Relaxed point defects in CuHg2GaS4 (I-4)

Each is one defect in a periodic cell, named by the atoms that it adds and removes. Nearby atoms may have rearranged, and its site needn't be the most stable one. Unless it was free, the lattice is the bulk crystal's, which may come from another functional.

Hg in place of one Cu atom (Cu11Ga12Hg25S48, charge +1), relaxed in r2SCAN:
96
Lattice="-8.4921 -8.4921 -5.4861 8.4921 -8.4921 -5.4861 5.6614 -5.6614 10.9722" pbc="T T T"
Hg 0.077 -14.067 -8.13
S 3.981 -12.755 -6.871
S 1.661 -15.591 -6.834
S -1.661 -12.725 -6.818
Cu 2.821 -14.155 -5.481
Hg 0.011 -11.304 -5.47
Cu -2.821 -8.497 -5.482
Hg 5.565 -11.38 -5.408
S -1.409 -15.325 -4.125
S 4.243 -15.32 -4.133
S 1.411 -12.982 -4.128
S 7.06 -12.997 -4.136
S -1.41 -9.658 -4.119
S 4.231 -9.647 -4.115
S -4.237 -7.336 -4.115
S 1.409 -7.316 -4.132
S -6.951 -9.837 -3.992
S 6.947 -7.146 -3.991
Hg 2.807 -16.965 -2.777
Hg 2.844 -5.68 -2.77
Ga 0.003 -14.155 -2.748
Ga 5.643 -14.163 -2.744
Hg -2.818 -11.318 -2.745
Hg 2.813 -11.333 -2.731
Ga -5.614 -8.489 -2.699
Ga 0.002 -8.485 -2.748
Ga 5.605 -8.492 -2.697
Hg -2.809 -5.646 -2.74
Hg 8.414 -11.413 -2.649
S 4.503 -18.377 -1.388
S 1.172 -15.568 -1.365
S 6.831 -15.567 -1.377
S -1.158 -12.738 -1.368
S 4.496 -12.73 -1.371
S 1.173 -9.897 -1.371
S -1.163 -7.062 -1.376
S 1.159 -4.255 -1.382
S -4.458 -9.902 -1.333
S 6.82 -9.892 -1.35
S 4.46 -7.077 -1.321
Hg 2.772 -19.72 -0.111
Hg 2.903 -2.92 -0.106
Cu 5.663 -16.971 -0.012
Hg 2.848 -14.163 -0.033
Hg 8.467 -14.152 -0.011
Hg -2.824 -14.149 -0.041
Cu -5.653 -11.315 0.003
Cu 0.007 -11.315 -0.017
Cu 5.656 -11.325 0.007
Hg -2.815 -8.455 -0.006
Hg 2.804 -8.5 0.025
Hg 8.483 -8.494 0.022
Cu 0 -5.661 -0.001
Cu 5.661 -5.664 0.013
S 9.894 -15.827 1.327
S -4.221 -12.487 1.346
S 1.44 -12.485 1.32
S -1.405 -10.126 1.326
S 1.406 -18.14 1.37
S 7.08 -18.134 1.352
S 4.25 -15.813 1.352
S 7.074 -12.496 1.359
S 4.244 -10.151 1.36
S 9.905 -10.158 1.358
S 1.412 -6.814 1.366
S 4.259 -4.495 1.382
Hg 0.099 -14.225 2.621
Hg 11.223 -14.07 2.622
Ga 2.858 -16.994 2.731
Ga 8.492 -16.962 2.743
Hg 5.658 -14.154 2.734
Ga -2.827 -11.27 2.693
Ga 2.839 -11.333 2.73
Ga 8.471 -11.31 2.731
Hg 0.002 -8.486 2.733
Hg 5.655 -8.487 2.73
Ga 2.826 -5.659 2.746
S -1.48 -12.611 3.983
S 1.685 -15.573 4.118
S 7.32 -15.562 4.12
S 3.994 -12.753 4.109
S 9.641 -12.728 4.124
S 1.674 -9.898 4.095
S 7.317 -9.902 4.116
S 4.004 -7.071 4.119
S 1.669 -4.254 4.15
Hg 5.671 -11.347 5.441
Hg -2.83 -14.15 5.478
Cu 8.481 -14.148 5.485
Cu 2.839 -8.493 5.467
Cu 8.49 -8.49 5.476
Hg 0.1 -11.25 5.576
S 4.255 -9.692 6.797
S 7.058 -7.325 6.827
Ga 5.662 -8.54 8.174
S 4.313 -7.197 9.464

One Cu vacancy (Cu11Ga12Hg24S48, charge -1), relaxed in r2SCAN:
95
Lattice="-8.4921 -8.4921 -5.4861 8.4921 -8.4921 -5.4861 5.6614 -5.6614 10.9722" pbc="T T T"
Hg -0.026 -14.231 -8.299
S -1.646 -12.75 -6.866
S 1.684 -15.569 -6.847
S 4.022 -12.72 -6.833
Hg 5.729 -11.261 -5.561
Hg 0.014 -16.985 -5.518
Cu -2.827 -14.147 -5.485
Cu 2.844 -14.149 -5.484
Hg 0.004 -11.333 -5.513
Cu -2.84 -8.505 -5.489
Hg -5.714 -11.258 -5.432
S -1.405 -15.326 -4.127
S 4.267 -15.312 -4.114
S 1.418 -12.982 -4.121
S 7.082 -12.96 -4.113
S -1.401 -9.668 -4.131
S 4.268 -9.666 -4.12
S -7.08 -9.581 -4.143
S 7.102 -7.413 -4.136
S -4.249 -7.321 -4.124
S 1.426 -7.328 -4.129
Hg -2.826 -11.33 -2.754
Hg 2.853 -11.313 -2.764
Hg 8.531 -11.237 -2.816
Hg -2.849 -5.666 -2.761
Hg 2.856 -16.993 -2.733
Ga 0.005 -14.157 -2.743
Ga 5.686 -14.137 -2.736
Ga -5.654 -8.521 -2.743
Ga 0.007 -8.492 -2.747
Ga 5.67 -8.463 -2.734
Hg 2.835 -5.64 -2.747
S 4.498 -18.416 -1.366
S 1.178 -15.572 -1.365
S -1.17 -12.748 -1.362
S 4.493 -12.744 -1.351
S -4.464 -9.911 -1.351
S 1.174 -9.911 -1.362
S 6.826 -9.908 -1.354
S -1.158 -7.068 -1.368
S 1.187 -4.242 -1.368
S 6.838 -15.566 -1.345
S 4.475 -7.071 -1.35
Cu 5.67 -17.006 0.01
Hg 2.833 -14.155 0.014
Hg 8.519 -14.148 -0.004
Cu 0.005 -11.334 0.005
Cu 5.662 -11.322 0.012
Hg -2.818 -8.476 -0.004
Hg 2.826 -8.489 0.004
Cu 0.003 -5.643 0.006
Hg 2.909 -19.89 0.061
S 1.448 -18.176 1.338
S 4.233 -4.477 1.348
S 7.092 -18.179 1.372
S 4.246 -15.827 1.365
S 9.917 -15.803 1.375
S -4.233 -12.487 1.36
S 1.407 -12.513 1.379
S 7.093 -12.493 1.365
S 4.234 -10.156 1.373
S -1.401 -10.133 1.353
S 9.912 -10.147 1.359
S 1.423 -6.824 1.368
Ga 2.819 -16.993 2.747
Ga 8.502 -17 2.733
Hg 5.672 -14.162 2.734
Ga -2.792 -11.329 2.739
Ga 2.817 -11.333 2.747
Ga 8.522 -11.335 2.747
Hg 5.669 -8.492 2.743
Ga 2.837 -5.644 2.747
Hg 11.413 -14.201 2.803
Hg -0.086 -14.121 2.811
Hg 0.01 -8.485 2.753
S 1.645 -15.577 4.109
S 7.336 -15.577 4.121
S -1.742 -12.755 4.147
S 4.003 -12.747 4.12
S 9.697 -12.743 4.114
S 1.653 -9.925 4.139
S 7.334 -9.919 4.117
S 4.005 -7.071 4.121
S 1.653 -4.231 4.109
Hg -0.054 -11.384 5.414
Cu 8.516 -14.156 5.48
Hg 5.668 -11.334 5.477
Cu 2.828 -8.49 5.488
Cu 8.505 -8.505 5.489
Hg 5.668 -5.669 5.516
Cu 2.835 -2.835 5.487
S 4.249 -9.681 6.832
S 7.084 -7.341 6.844
Ga 5.642 -8.5 8.224
S 4.588 -7.069 9.624

Cu in place of one Hg atom (Cu13Ga12Hg23S48, charge -1), relaxed in r2SCAN:
96
Lattice="-8.4921 -8.4921 -5.4861 8.4921 -8.4921 -5.4861 5.6614 -5.6614 10.9722" pbc="T T T"
Hg 0.079 -14.238 -8.131
S 3.968 -12.764 -6.838
S -1.647 -12.745 -6.849
S 1.539 -15.732 -6.706
Cu -2.759 -14.209 -5.463
Cu 2.775 -14.217 -5.504
Hg -0.001 -11.324 -5.493
Hg 5.638 -11.342 -5.481
Cu -2.854 -8.486 -5.459
Cu 8.487 -8.5 -5.47
S -1.244 -15.446 -4.261
S 4.237 -15.324 -4.111
S 1.415 -12.982 -4.127
S 7.082 -12.964 -4.094
S -7.079 -9.678 -4.111
S -1.411 -9.657 -4.118
S 4.278 -9.648 -4.096
S -4.285 -7.32 -4.089
S 1.41 -7.317 -4.122
S 7.08 -7.31 -4.111
Hg 2.748 -17.059 -2.844
Ga -0.014 -14.204 -2.791
Hg 2.834 -11.325 -2.761
Ga 5.653 -14.149 -2.742
Hg -2.842 -11.32 -2.737
Ga -5.722 -8.479 -2.69
Ga -0.003 -8.484 -2.736
Ga 5.717 -8.503 -2.689
Hg -2.843 -5.658 -2.744
Hg 2.842 -5.662 -2.732
Hg 8.408 -11.24 -2.643
S 4.469 -18.388 -1.388
S 1.184 -15.567 -1.371
S 6.824 -15.573 -1.357
S -1.174 -12.771 -1.393
S 4.526 -12.702 -1.355
S -4.494 -9.908 -1.358
S 1.167 -9.904 -1.36
S -1.175 -7.071 -1.351
S 4.495 -7.075 -1.35
S 1.172 -4.239 -1.355
S 6.953 -9.742 -1.22
Hg 2.845 -19.821 0.008
Cu -0.001 -16.976 -0.006
Cu 5.648 -17 0.006
Hg 2.847 -14.148 -0.047
Hg 8.497 -14.146 -0.017
Cu -0.007 -11.347 -0.014
Cu 5.719 -11.253 -0.01
Cu 11.261 -11.27 0.024
Hg -2.85 -8.484 0.008
Hg 2.834 -8.494 0.004
Cu 8.495 -8.494 0
Cu -0.007 -5.648 0.02
Hg 2.841 -2.84 0.044
S 9.746 -10.031 1.224
S 7.054 -18.176 1.382
S 1.419 -18.148 1.362
S 4.241 -15.807 1.368
S 9.898 -15.825 1.361
S -4.275 -12.473 1.35
S 1.428 -12.498 1.357
S 7.083 -12.49 1.357
S -1.425 -10.168 1.353
S 4.252 -10.143 1.372
S 1.419 -6.83 1.37
S 4.276 -4.529 1.359
Hg 5.742 -8.409 2.639
Ga 8.479 -16.999 2.742
Hg 0.008 -14.153 2.739
Hg 5.671 -14.142 2.738
Hg 11.311 -14.149 2.741
Ga -2.85 -11.325 2.741
Ga 2.837 -11.318 2.739
Ga 8.511 -11.269 2.695
Hg -0.013 -8.495 2.734
Ga 2.838 -16.991 2.752
Ga 2.836 -5.656 2.753
S 1.657 -15.577 4.132
S 7.337 -15.565 4.131
S -1.672 -12.742 4.12
S 3.987 -12.738 4.137
S 9.664 -12.705 4.099
S 1.65 -9.916 4.125
S 7.317 -9.897 4.109
S 4.016 -7.094 4.101
S 1.656 -4.235 4.115
Cu 8.517 -14.139 5.493
Hg -0.012 -11.325 5.49
Hg 5.676 -11.309 5.457
Cu 2.835 -8.494 5.478
Hg 5.639 -5.649 5.479
S 7.062 -7.315 6.847
S 4.249 -9.668 6.852
Ga 5.656 -8.489 8.236
S 4.474 -7.083 9.615

One Hg vacancy (Cu12Ga12Hg23S48, charge -2), relaxed in r2SCAN:
95
Lattice="-8.4921 -8.4921 -5.4861 8.4921 -8.4921 -5.4861 5.6614 -5.6614 10.9722" pbc="T T T"
Cu -0.026 -16.946 -10.903
S 1.645 -15.455 -7.025
S -1.638 -12.859 -7.027
S 3.995 -12.721 -6.858
Hg 0.077 -16.85 -5.748
Hg -0.08 -11.459 -5.738
Cu -2.793 -14.125 -5.556
Cu 2.795 -14.193 -5.544
Hg -5.656 -11.321 -5.465
Hg 5.652 -11.316 -5.523
Cu -2.816 -8.516 -5.489
S -1.393 -15.334 -4.175
S 1.39 -12.979 -4.171
S -1.361 -9.706 -4.177
S -4.252 -7.343 -4.157
S 4.228 -15.323 -4.128
S 7.062 -12.984 -4.126
S -7.059 -9.667 -4.113
S 4.241 -9.67 -4.131
S 1.407 -7.315 -4.12
S 7.194 -7.299 -3.95
Hg 2.819 -17.044 -2.757
Ga 0.004 -14.163 -2.783
Hg -2.813 -11.311 -2.791
Hg 2.8 -11.341 -2.808
Ga -0.014 -8.511 -2.76
Ga 5.695 -8.491 -2.788
Hg -2.877 -5.675 -2.764
Hg 2.865 -5.643 -2.763
Ga 5.647 -14.161 -2.745
Hg 8.469 -11.295 -2.743
Ga -5.662 -8.461 -2.707
S 1.173 -15.562 -1.384
S 6.812 -15.574 -1.353
S -1.17 -12.757 -1.383
S 4.472 -12.738 -1.372
S -4.474 -9.927 -1.375
S 1.159 -9.919 -1.372
S -1.181 -7.085 -1.38
S 4.489 -7.098 -1.376
S 1.173 -4.247 -1.366
S 4.471 -18.403 -1.336
S 6.808 -9.908 -1.34
Cu -0.007 -16.969 -0.014
Hg 2.824 -14.166 0.009
Hg 8.489 -14.16 -0.011
Cu -0.018 -11.33 -0.001
Cu 5.648 -11.336 0.017
Cu 11.309 -11.311 0.008
Hg -2.849 -8.49 -0.001
Hg 2.831 -8.496 -0.044
Cu -0.005 -5.672 -0.001
Cu 5.681 -17.016 0.059
Hg 2.976 -19.896 0.23
S 1.421 -18.138 1.331
S 9.849 -10.112 1.305
S 4.255 -4.52 1.343
S 4.22 -15.812 1.367
S 9.917 -15.796 1.367
S -4.242 -12.483 1.371
S 1.409 -12.493 1.361
S 7.084 -12.502 1.376
S -1.429 -10.152 1.371
S 4.222 -10.152 1.37
S 1.412 -6.852 1.366
S 6.953 -18.169 1.527
Ga 8.452 -16.987 2.698
Ga 8.52 -11.314 2.734
Hg 5.694 -8.474 2.682
Ga 2.834 -5.671 2.735
Ga 2.833 -17.023 2.78
Hg 5.67 -14.19 2.75
Hg -0.02 -14.118 2.795
Hg 11.302 -14.131 2.779
Ga -2.838 -11.315 2.775
Ga 2.804 -11.315 2.759
Hg 0.007 -8.515 2.787
S 1.644 -15.571 4.116
S 7.341 -15.567 4.143
S 3.998 -12.737 4.115
S 7.315 -9.907 4.109
S 4.008 -7.092 4.11
S 1.662 -4.248 4.109
S -1.661 -12.713 4.162
S 9.703 -12.67 4.161
S 1.618 -9.959 4.175
Cu 8.51 -14.122 5.475
Hg 5.658 -11.318 5.477
Cu 2.819 -8.501 5.48
Hg 5.65 -5.656 5.484
Hg -0.145 -11.241 5.726
S 4.248 -9.662 6.853
S 7.074 -7.311 6.855
Ga 5.658 -8.485 8.236
S 4.509 -7.059 9.622
